Relaxed structures: P-4m2 AlGaAs2(100) [zincblende (110)] on Cmcm Sr2Ta2O7(010)

1 cell of AlGaAs2(100) on 1 of Sr2Ta2O7(010), with [010] along [100]; the film is strained by +0.3% and −1.0% in the plane and +0.2% along its normal. The learned potential PET-MAD placed the film on the substrate, for up to three pairs of terminations. DFT then relaxed up to 6 Å on each side of the interface, with the rest of the substrate held and the rest of the film rigid, and the same atoms of each slab alone.

The interface (6 Al, 12 As, 6 Ga, 28 O, 8 Sr and 8 Ta atoms), relaxed in r2SCAN+rVV10:
68
Lattice="3.9549 0 0 0 5.6893 0 0 0 64" pbc="T T F"
O 1.979 2.858 7.483
O 1.978 5.657 7.495
Sr 0 4.257 7.989
Ta 1.979 1.418 8.602
O 0 1.422 8.965
O 1.977 0.03 10.332
O 1.975 2.824 10.324
Sr 0.005 1.424 11.568
Ta 1.982 4.268 11.556
O 0 4.267 11.765
O 1.977 0 13.046
O 1.977 2.845 13.046
O 0 1.422 14.328
Ta 1.977 1.422 14.543
Sr 0 4.267 14.501
O 1.977 2.893 15.751
O 1.977 5.641 15.751
O 0 4.267 17.11
Ta 1.977 4.267 17.397
O 1.977 2.907 18.668
O 1.977 5.627 18.668
Sr 0 1.422 18.834
Sr 1.977 4.267 20.85
O 0 0.062 21.016
O 0 2.783 21.016
Ta 0 1.422 22.288
O 1.977 1.422 22.574
O 0 0.048 23.934
O 0 2.796 23.934
Ta 0 4.267 25.142
Sr 1.977 1.422 25.184
O 1.977 4.267 25.357
O 0 0 26.639
O 0 2.845 26.639
O 1.977 1.445 27.94
Ta 0 1.446 28.146
Sr 1.977 4.267 28.074
O 0 5.498 29.171
O 0 2.776 29.485
O 1.977 4.264 30.739
Ta 0 4.536 30.989
O 0 0.488 31.707
Sr 1.977 1.857 32.174
O 0 3.429 32.598
Al 3.954 4.13 34.353
As 1.977 5.473 34.365
As 3.954 2.543 36.254
Ga 1.976 1.107 36.376
Al 3.953 3.954 38.287
As 1.976 5.386 38.352
Ga 1.975 1.121 40.321
As 3.954 2.563 40.322
Al 3.954 3.967 42.323
As 1.977 5.388 42.323
Ga 1.975 1.121 44.324
As 3.954 2.563 44.325
Al 3.954 3.967 46.326
As 1.977 5.388 46.326
Ga 1.975 1.121 48.327
As 3.954 2.563 48.327
Al 3.954 3.967 50.329
As 1.977 5.388 50.329
Ga 1.98 1.139 52.305
As 0.003 2.588 52.352
As 1.981 5.381 54.303
Al 0.005 3.952 54.429
Ga 1.977 1.54 55.857
As 0.001 2.716 56.562

The strained slab of P-4m2 AlGaAs2(100) [zincblende (110)] alone (6 Al, 12 As and 6 Ga atoms), relaxed in r2SCAN+rVV10:
24
Lattice="3.9549 0 0 0 5.6893 0 0 0 35.84" pbc="T T F"
As 1.972 5.592 6.669
Al 3.95 4.398 7.348
Ga 1.973 1.112 8.823
As 3.951 2.557 8.917
Al 3.95 3.985 10.928
As 1.973 5.43 10.892
Ga 1.972 1.129 12.917
As 3.95 2.57 12.917
Al 3.95 3.974 14.919
As 1.974 5.395 14.918
Ga 1.972 1.129 16.92
As 3.95 2.57 16.92
Al 3.95 3.974 18.922
As 1.974 5.395 18.921
Ga 1.972 1.129 20.923
As 3.95 2.57 20.923
Al 3.95 3.974 22.924
As 1.974 5.395 22.924
Ga 1.977 1.147 24.9
As 0 2.596 24.947
As 1.978 5.389 26.898
Al 0.001 3.96 27.025
Ga 1.973 1.548 28.452
As 3.952 2.724 29.158

The interface (6 Al, 12 As, 6 Ga, 28 O, 8 Sr and 8 Ta atoms), relaxed in r2SCAN+rVV10:
68
Lattice="3.9549 0 0 0 5.6893 0 0 0 64" pbc="T T F"
O 1.979 2.858 7.455
O 1.978 5.657 7.467
Sr 0 4.257 7.96
Ta 1.979 1.418 8.574
O 0 1.422 8.937
O 1.977 0.03 10.304
O 1.975 2.824 10.296
Sr 0.005 1.424 11.54
Ta 1.982 4.268 11.528
O 0 4.267 11.736
O 1.977 0 13.018
O 1.977 2.845 13.018
O 0 1.422 14.299
Ta 1.977 1.422 14.515
Sr 0 4.267 14.473
O 1.977 2.893 15.723
O 1.977 5.641 15.723
O 0 4.267 17.082
Ta 1.977 4.267 17.369
O 1.977 2.907 18.64
O 1.977 5.627 18.64
Sr 0 1.422 18.806
Sr 1.977 4.267 20.822
O 0 0.062 20.988
O 0 2.783 20.988
Ta 0 1.422 22.26
O 1.977 1.422 22.546
O 0 0.048 23.905
O 0 2.796 23.905
Ta 0 4.267 25.114
Sr 1.977 1.422 25.155
O 1.977 4.267 25.329
O 0 0 26.61
O 0 2.845 26.61
O 1.978 1.449 27.911
Ta 0 1.438 28.118
Sr 1.978 4.263 28.05
O 0 5.506 29.151
O 0 2.765 29.465
O 1.978 4.263 30.698
Ta 0 4.51 30.976
O 0 0.454 31.726
Sr 1.978 1.853 32.056
O 0 3.374 32.522
As 1.977 5.475 34.332
Ga 0 4.134 34.477
As 0 2.498 36.311
Al 1.978 1.06 36.374
Ga 0 3.921 38.334
As 1.978 5.354 38.373
Al 1.977 1.09 40.349
As 0 2.511 40.349
Ga 3.953 3.934 42.351
As 1.977 5.375 42.351
Al 1.977 1.09 44.352
As 0 2.511 44.352
Ga 3.953 3.934 46.353
As 1.977 5.375 46.354
Al 1.977 1.09 48.355
As 0 2.511 48.355
Ga 3.953 3.934 50.356
As 1.977 5.375 50.357
Al 1.977 1.104 52.344
As 0 2.54 52.373
As 1.982 5.364 54.345
Ga 0.005 3.919 54.442
Al 1.974 1.51 55.922
As 3.952 2.703 56.592

The strained slab of P-4m2 AlGaAs2(100) [zincblende (110)] alone (6 Al, 12 As and 6 Ga atoms), relaxed in r2SCAN+rVV10:
24
Lattice="3.9549 0 0 0 5.6893 0 0 0 35.84" pbc="T T F"
As 1.975 5.531 6.685
Ga 3.95 4.354 7.389
Al 1.979 1.078 8.816
As 0 2.505 8.941
Ga 0.002 3.951 10.938
As 1.979 5.398 10.891
Al 1.975 1.09 12.913
As 3.954 2.511 12.912
Ga 3.952 3.934 14.914
As 1.975 5.375 14.914
Al 1.975 1.09 16.916
As 3.954 2.511 16.915
Ga 3.952 3.934 18.917
As 1.975 5.375 18.917
Al 1.975 1.09 20.919
As 3.954 2.511 20.918
Ga 3.952 3.934 22.92
As 1.975 5.375 22.92
Al 1.975 1.104 24.908
As 3.953 2.54 24.936
As 1.98 5.364 26.908
Ga 0.004 3.919 27.006
Al 1.972 1.509 28.486
As 3.951 2.703 29.155
